Relaxed point defects in NdAlH6 (R-3m)

Each is one defect in a periodic cell, named by the atoms that it adds and removes. Nearby atoms may have rearranged, and its site needn't be the most stable one. Unless it was free, the lattice is the bulk crystal's, which may come from another functional.

Be in place of one Al atom (Al11BeH72Nd12, charge -1), relaxed in r2SCAN:
96
Lattice="-3.2133 9.2761 -2.0619 -6.4267 -7.4209 -2.0619 0 3.7104 10.3096" pbc="T T T"
H -6.214 -5.009 -2.119
H -7.676 -3.216 -2.124
H -8.649 2.637 -2.07
Nd -6.483 3.684 -2.062
H -6.23 6.098 -2.13
H -7.467 -0.841 -2.006
H -5.191 -0.483 -2.007
H -6.64 1.313 -2.012
H -4.252 4.734 -2.011
Nd -3.222 9.27 -1.915
Al -6.438 -3.698 -1.031
Al -3.226 1.854 -1.03
H -4.473 -1.378 -0.062
H -2.201 -1.013 -0.052
H -6.216 2.399 -0.068
H -5.392 4.556 -0.064
Nd -6.485 0.019 0
H -8.469 1.367 -0.004
H -7.664 4.192 -0.046
Nd -3.226 5.616 -0.025
H -5.203 6.93 0.04
H -3.039 8.013 0
H -5.2 -4.201 0.057
H -6.652 -2.399 0.067
H -4.254 0.994 0.055
H -1.974 1.366 0.053
H -3.429 3.157 0.067
Al -3.241 -1.865 1.022
Al -6.412 3.712 1.034
Be -3.222 9.263 1.035
H -6.226 -1.311 1.988
H -7.679 0.483 2.003
H -5.4 0.85 1.999
H -9.442 4.242 2.01
H -3.003 4.243 1.991
H -4.454 6.046 1.998
H -2.181 6.397 2.008
Nd -6.43 -3.774 2.08
H -4.262 -2.711 2.118
H -3.439 -0.553 2.125
H -1.183 0.477 2.063
Nd -3.172 1.826 2.053
H -7.453 2.862 2.11
H -1.046 2.867 2.11
H -5.184 3.225 2.12
H -6.637 5.026 2.124
Nd -6.386 7.44 2.054
H -4.225 8.481 2.061
H -3.402 10.529 2.065
Al -6.427 -0.007 3.086
Al -3.217 5.543 3.088
Nd -3.217 9.271 3.978
H -5.397 -2.887 4.068
H -3.016 0.533 4.069
H -4.464 2.331 4.064
H -8.597 2.694 4.055
H -2.188 2.686 4.062
Nd -6.462 3.702 4.116
H -6.214 6.104 4.061
H -5.392 8.258 4.058
H -7.467 -0.849 4.178
H -5.19 -0.493 4.174
H -6.646 1.303 4.184
H -4.258 4.706 4.178
H -8.39 5.064 4.181
H -1.978 5.061 4.181
H -3.438 6.855 4.176
Al -6.429 -3.713 5.19
Al -3.234 1.851 5.155
Al -6.434 7.417 5.152
H -4.451 -1.37 6.123
H -6.212 2.392 6.123
H -7.664 4.186 6.135
H -1.249 4.184 6.143
H -5.391 4.554 6.121
H -3.016 7.937 6.118
H -4.477 9.771 6.126
Nd -6.437 -0.018 6.189
H -4.264 1.003 6.247
H -1.99 1.371 6.231
H -3.441 3.165 6.244
Nd -3.216 5.573 6.179
H -7.475 6.575 6.244
H -5.202 6.928 6.241
H -6.637 -2.381 6.251
Al -6.423 3.707 7.212
Al -3.223 9.27 7.177
H -5.398 0.852 8.189
H -3.006 4.255 8.182
H -4.465 6.05 8.192
H -2.186 6.408 8.189
H -3.439 -0.545 8.304
Nd -3.193 1.858 8.252
H -1.055 2.864 8.314
H -1.976 8.794 8.285
H -3.424 10.591 8.297

Be in place of one Al atom (Al11BeH72Nd12, charge +1), loosely relaxed in r2SCAN:
96
Lattice="-3.2133 9.2761 -2.0619 -6.4267 -7.4209 -2.0619 0 3.7104 10.3096" pbc="T T T"
H -8.705 3.302 -2.495
H -6.222 -5.049 -2.142
H -7.698 -3.246 -2.132
Nd -6.292 3.769 -2.072
H -6.211 6.106 -2.127
H -7.577 -0.78 -2.017
H -5.269 -0.456 -1.991
H -6.752 1.373 -2.026
H -8.721 2.682 -2.017
H -4.236 4.712 -1.977
H -3.429 6.867 -1.938
Al -6.459 -3.711 -1.058
Al -3.213 1.824 -0.992
H -4.435 -1.347 -0.057
H -2.139 -1.052 -0.105
H -6.264 2.387 -0.074
H -7.714 4.184 -0.095
H -5.419 4.527 -0.054
H -5.187 -4.156 0.019
H -6.698 -2.409 0.037
Nd -6.504 0.019 -0.012
Nd -3.241 5.516 0.048
H -5.191 6.866 0.048
H -4.286 1.031 0.087
H -8.501 1.276 0.057
H -3.429 3.171 0.076
H -3.313 8.398 0.056
H -1.991 1.316 0.163
Al -3.188 -1.845 1.023
Al -6.501 3.693 1.015
Be -3.32 8.912 1.404
H -3.549 10.297 1.846
Nd -6.456 -3.709 1.999
H -6.253 -1.339 1.979
H -7.699 0.467 2.008
H -5.417 0.812 2
H -3.008 4.218 2.03
H -4.489 5.973 2.013
H -2.223 6.364 2.004
H -4.264 -2.636 2.112
H -3.243 -0.489 2.097
Nd -3.346 1.908 2.097
H -7.499 2.838 2.118
H -1.032 2.766 2.083
H -5.225 3.208 2.102
H -6.68 5 2.115
Nd -6.433 7.409 2.057
H -4.247 8.241 2.263
Al -6.459 -0.028 3.088
Al -3.247 5.546 3.117
H -6.24 -5.049 3.982
H -5.422 -2.876 4.008
H -6.215 6.101 4.048
H -3.032 0.54 4.059
H -4.494 2.334 4.089
H -8.631 2.734 4.09
H -2.206 2.689 4.068
Nd -6.439 3.703 4.127
H -8.432 5.1 4.139
H -5.435 8.278 4.076
Nd -3.263 9.26 4.148
H -7.482 -0.873 4.19
H -5.205 -0.502 4.162
H -6.672 1.295 4.181
H -4.266 4.684 4.205
H -1.998 5.071 4.19
H -3.469 6.85 4.22
Al -6.452 -3.726 5.068
Al -3.23 1.84 5.168
Al -6.455 7.41 5.151
H -4.488 -1.397 6.123
H -6.258 2.41 6.132
H -7.718 4.203 6.095
H -1.282 4.158 6.084
H -5.441 4.573 6.128
H -2.992 7.969 6.141
H -6.683 -2.441 6.21
Nd -6.445 0.002 6.17
H -4.271 0.994 6.248
Nd -3.229 5.549 6.196
H -7.459 6.539 6.234
H -5.181 6.954 6.236
H -4.484 9.743 6.179
H -1.993 1.368 6.256
H -3.467 3.156 6.263
Al -6.488 3.74 7.212
Al -3.204 9.281 7.239
H -5.432 0.856 8.166
Nd -3.268 1.835 8.244
H -3.012 4.221 8.229
H -4.457 6.036 8.215
H -2.182 6.381 8.229
H -3.461 -0.557 8.316
H -1.023 2.832 8.259
H -1.987 8.781 8.327
Nd -0.003 3.648 10.148

Be in place of one Al atom (Al11BeH72Nd12, atomic moments summing to 0.4 μB), loosely relaxed in r2SCAN:
96
Lattice="-3.2133 9.2761 -2.0619 -6.4267 -7.4209 -2.0619 0 3.7104 10.3096" pbc="T T T"
H -8.693 3.254 -2.427
H -6.254 -5.039 -2.133
H -7.687 -3.208 -2.126
Nd -6.305 3.75 -2.078
H -6.237 6.099 -2.13
H -7.577 -0.767 -2.01
H -5.275 -0.491 -2.006
H -6.695 1.365 -2.018
H -8.608 2.586 -2.027
H -4.25 4.733 -1.976
H -3.424 6.866 -1.92
Al -6.458 -3.707 -1.052
Al -3.218 1.835 -1.019
H -4.455 -1.347 -0.06
H -2.187 -1.056 -0.089
H -6.278 2.383 -0.08
H -7.693 4.196 -0.089
H -5.399 4.516 -0.06
H -5.2 -4.196 0.022
H -6.66 -2.397 0.037
Nd -6.497 0.012 -0.015
Nd -3.233 5.521 0.041
H -5.212 6.868 0.046
H -4.3 1.043 0.054
H -8.528 1.281 0.054
H -2.016 1.311 0.126
H -3.415 3.18 0.052
H -3.294 8.381 0.071
Al -3.225 -1.862 1.027
Al -6.473 3.685 1.02
Be -3.364 8.969 1.391
H -3.536 10.339 1.929
Nd -6.452 -3.727 2.037
H -6.267 -1.339 1.982
H -7.696 0.483 2.005
H -5.413 0.802 1.981
H -3.028 4.224 2.021
H -4.473 6.003 2.006
H -2.202 6.359 2.01
H -4.285 -2.676 2.105
H -3.346 -0.539 2.117
Nd -3.262 1.866 2.086
H -1.039 2.818 2.101
H -7.518 2.86 2.112
H -5.226 3.176 2.099
H -6.661 5.008 2.103
Nd -6.43 7.408 2.06
H -4.271 8.283 2.264
Al -6.453 -0.015 3.08
Al -3.243 5.543 3.113
H -6.255 -5.046 3.999
H -5.419 -2.883 4.012
H -6.235 6.101 4.048
H -3.017 0.518 4.063
H -4.47 2.337 4.076
H -8.621 2.723 4.093
H -2.181 2.676 4.076
Nd -6.465 3.723 4.112
H -8.396 5.075 4.116
H -5.423 8.26 4.077
Nd -3.25 9.271 4.147
H -7.486 -0.861 4.174
H -5.213 -0.508 4.167
H -6.665 1.3 4.17
H -4.273 4.709 4.203
H -2.001 5.054 4.186
H -3.444 6.861 4.203
Al -6.427 -3.725 5.112
Al -3.239 1.838 5.155
Al -6.457 7.407 5.15
H -4.482 -1.375 6.127
H -6.273 2.399 6.131
H -7.713 4.223 6.105
H -1.268 4.168 6.098
H -5.418 4.556 6.129
H -6.66 -2.405 6.192
Nd -6.45 -0.016 6.163
H -4.284 1.004 6.241
Nd -3.222 5.545 6.179
H -7.461 6.573 6.248
H -5.185 6.94 6.229
H -3.014 7.967 6.151
H -4.479 9.772 6.186
H -2.009 1.35 6.254
H -3.451 3.153 6.256
Al -6.496 3.736 7.197
Al -3.21 9.289 7.239
H -5.411 0.827 8.167
Nd -3.256 1.839 8.231
H -3.046 4.233 8.196
H -4.442 6.071 8.187
H -2.168 6.367 8.205
H -3.431 -0.546 8.311
H -1.055 2.855 8.27
H -1.999 8.761 8.323
Nd -0.087 3.671 10.245
